Relaxed structures: I4/mmm TiAl3(001) on I4/m CsAgO(110)

6 cells of TiAl3(001) on 2 of CsAgO(110), with [010] along [1-1-1]; the film is strained by +5.0% and −4.0% in the plane and −0.1% along its normal. The learned potential PET-MAD placed the film on the substrate, for up to three pairs of terminations. DFT then relaxed up to 6 Å on each side of the interface, with the rest of the substrate held and the rest of the film rigid, and the same atoms of each slab alone.

The interface (24 Ag, 54 Al, 24 Cs, 24 O and 18 Ti atoms), relaxed in r2SCAN+rVV10:
144
Lattice="-3.0746 7.156 0 -9.2237 -7.156 0 0 0 46.08" pbc="T T F"
Cs -9.22 -4.863 6.789
Cs -6.142 -2.274 6.799
Cs -6.145 2.293 6.789
Cs -3.068 4.882 6.799
Ag -9.22 0.006 7.146
Ag -3.071 0.006 7.146
O -9.217 -2.047 7.174
O -3.068 -2.047 7.174
O -9.226 2.062 7.166
O -3.077 2.062 7.166
Ag -9.224 -2.052 9.217
Ag -3.075 -2.052 9.217
Ag -9.222 2.072 9.207
Ag -3.072 2.072 9.207
O -9.224 -2.039 11.268
O -3.075 -2.039 11.268
Ag -9.224 0.007 11.264
Ag -3.075 0.007 11.264
O -9.224 2.054 11.253
O -3.075 2.054 11.253
Cs -9.224 -4.988 11.373
Cs -6.149 -2.159 11.381
Cs -6.149 2.168 11.373
Cs -3.075 4.997 11.381
Cs -9.224 -2.168 14.21
Cs -3.075 -2.168 14.21
Cs -9.224 2.159 14.202
Cs -3.075 2.159 14.202
O -9.224 -5.117 14.316
O -6.149 -2.054 14.331
Ag -6.149 -0.007 14.32
O -6.149 2.039 14.316
O -3.075 5.102 14.331
Ag -3.075 7.149 14.32
Ag -9.224 -5.106 16.362
Ag -6.149 -2.05 16.377
Ag -6.149 2.05 16.362
Ag -3.075 5.106 16.377
Ag -9.224 -7.149 18.42
O -9.224 -5.102 18.409
O -6.149 -2.039 18.424
Ag -6.149 0.007 18.42
O -6.149 2.054 18.409
O -3.075 5.117 18.424
Cs -9.224 -2.159 18.537
Cs -3.075 -2.159 18.537
Cs -9.224 2.168 18.529
Cs -3.075 2.168 18.529
Ag -3.042 -0.006 21.338
Cs -9.224 -4.997 21.358
Cs -6.149 -2.168 21.366
Ag -9.09 -0.033 21.376
Cs -6.149 2.159 21.358
Cs -3.075 4.988 21.366
O -9.121 -2.093 21.454
O -3.063 -2.061 21.547
O -3.095 2.025 21.666
O -9.231 1.968 21.871
Ag -9.434 -1.735 23.6
Ag -3.355 -1.457 23.66
Ag -9.95 0.931 23.723
Ag -3.294 1.248 23.762
Cs -6.126 -3.092 24.978
Cs -6.835 0.921 25.281
Cs -3.713 4.392 25.257
Cs -9.513 -5.065 25.592
Ag -9.985 -0.597 26.005
Ag -3.402 -0.248 26.148
O -9.518 1.703 27.215
O -7.791 -3.073 27.275
O -10.902 -2.838 27.622
O -4.865 -3.435 27.755
Al -6.554 -3.926 28.209
Al -11.665 -1.182 28.202
Ti -9.128 -2.412 28.337
Al -4.399 0.983 28.257
Ti -1.845 -0.042 28.542
Ti -9.505 0.57 28.644
Ti -6.667 2.48 28.618
Ti -4.292 -1.825 28.655
Al -6.878 -0.361 28.805
Ti -2.421 2.966 28.764
Al -4.866 4.447 28.908
Al -9.186 -5.334 29.154
Al -7.199 -4.716 30.809
Al -6.305 -2.263 30.795
Al -8.89 -1.087 30.845
Al -9.932 -3.445 30.893
Al -2.721 -1.072 30.925
Al -11.393 0.024 30.872
Al -5.177 0.084 30.869
Al -7.811 1.322 30.859
Al -1.875 1.332 30.932
Al -4.399 2.533 30.856
Al -3.185 4.817 30.93
Al -6.882 3.737 30.956
Ti -9.126 -5.245 32.919
Ti -7.088 -0.488 32.939
Ti -5.595 -4.051 32.977
Al -8.129 -2.854 32.971
Ti -10.697 -1.669 32.978
Al -4.542 -1.673 33.009
Al -0.957 -0.46 33.012
Al -9.637 0.699 32.99
Ti -3.543 0.727 32.989
Al -6.097 1.914 33.009
Al -2.494 3.096 33.031
Ti -5.058 4.302 32.993
Al -7.359 -4.652 35.1
Al -9.923 -3.46 35.111
Al -6.336 -2.267 35.111
Al -8.897 -1.075 35.1
Al -2.749 -1.075 35.111
Al -11.46 0.118 35.111
Al -5.31 0.118 35.1
Al -7.873 1.311 35.111
Al -1.723 1.311 35.1
Al -4.287 2.503 35.111
Al -6.847 3.696 35.1
Al -3.26 4.889 35.1
Al -9.153 -5.248 37.191
Al -5.566 -4.056 37.191
Ti -8.126 -2.863 37.248
Al -10.691 -1.67 37.191
Ti -4.539 -1.671 37.248
Al -7.104 -0.478 37.191
Ti -0.952 -0.478 37.248
Ti -9.663 0.715 37.248
Al -3.517 0.715 37.191
Ti -6.076 1.907 37.248
Ti -2.489 3.1 37.248
Al -5.054 4.293 37.191
Al -7.361 -4.65 39.288
Al -9.924 -3.456 39.287
Al -6.337 -2.264 39.287
Al -8.898 -1.072 39.288
Al -2.75 -1.071 39.287
Al -11.461 0.122 39.287
Al -5.311 0.121 39.288
Al -7.874 1.314 39.287
Al -1.724 1.313 39.288
Al -4.287 2.507 39.287
Al -6.849 3.699 39.288
Al -3.262 4.891 39.288

The strained slab of I4/mmm TiAl3(001) alone (54 Al and 18 Ti atoms), relaxed in r2SCAN+rVV10:
72
Lattice="-3.0746 7.156 0 -9.2237 -7.156 0 0 0 24" pbc="T T F"
Al -9.161 -5.264 6.728
Al -5.576 -4.078 6.727
Al -10.7 -1.693 6.727
Al -7.111 -0.494 6.727
Al -3.526 0.692 6.728
Al -5.062 4.277 6.727
Ti -8.133 -2.881 6.753
Ti -4.555 -1.691 6.753
Ti -0.958 -0.496 6.753
Ti -9.678 0.694 6.753
Ti -6.084 1.89 6.753
Ti -2.506 3.08 6.753
Al -7.369 -4.671 8.869
Al -9.931 -3.478 8.865
Al -6.344 -2.286 8.862
Al -8.906 -1.093 8.866
Al -2.757 -1.093 8.865
Al -11.468 0.099 8.861
Al -5.319 0.1 8.869
Al -7.881 1.293 8.865
Al -1.732 1.293 8.866
Al -4.294 2.485 8.861
Al -6.857 3.678 8.866
Al -3.269 4.87 8.869
Ti -9.162 -5.266 11.011
Ti -5.575 -4.076 11.011
Al -8.138 -2.881 10.988
Ti -10.699 -1.691 11.011
Al -4.55 -1.691 10.988
Ti -7.112 -0.496 11.011
Al -0.964 -0.495 10.988
Al -9.674 0.695 10.988
Ti -3.525 0.695 11.011
Al -6.088 1.89 10.988
Al -2.5 3.08 10.988
Ti -5.063 4.275 11.011
Al -7.368 -4.671 13.123
Al -9.932 -3.478 13.134
Al -6.345 -2.286 13.134
Al -8.905 -1.093 13.123
Al -2.758 -1.093 13.134
Al -11.469 0.1 13.134
Al -5.318 0.1 13.123
Al -7.882 1.292 13.134
Al -1.731 1.292 13.123
Al -4.295 2.485 13.134
Al -6.856 3.678 13.123
Al -3.269 4.87 13.123
Al -9.162 -5.267 15.214
Al -5.575 -4.074 15.214
Al -10.699 -1.689 15.214
Al -7.112 -0.496 15.214
Al -3.525 0.697 15.214
Al -5.063 4.275 15.214
Ti -8.135 -2.882 15.271
Ti -4.548 -1.689 15.271
Ti -0.961 -0.496 15.271
Ti -9.672 0.696 15.271
Ti -6.085 1.889 15.271
Ti -2.498 3.082 15.271
Al -7.37 -4.668 17.31
Al -9.933 -3.475 17.309
Al -6.346 -2.282 17.309
Al -8.907 -1.09 17.31
Al -2.759 -1.089 17.309
Al -11.47 0.103 17.309
Al -5.32 0.102 17.31
Al -7.883 1.296 17.309
Al -1.733 1.295 17.31
Al -4.296 2.489 17.309
Al -6.857 3.68 17.31
Al -3.27 4.873 17.31
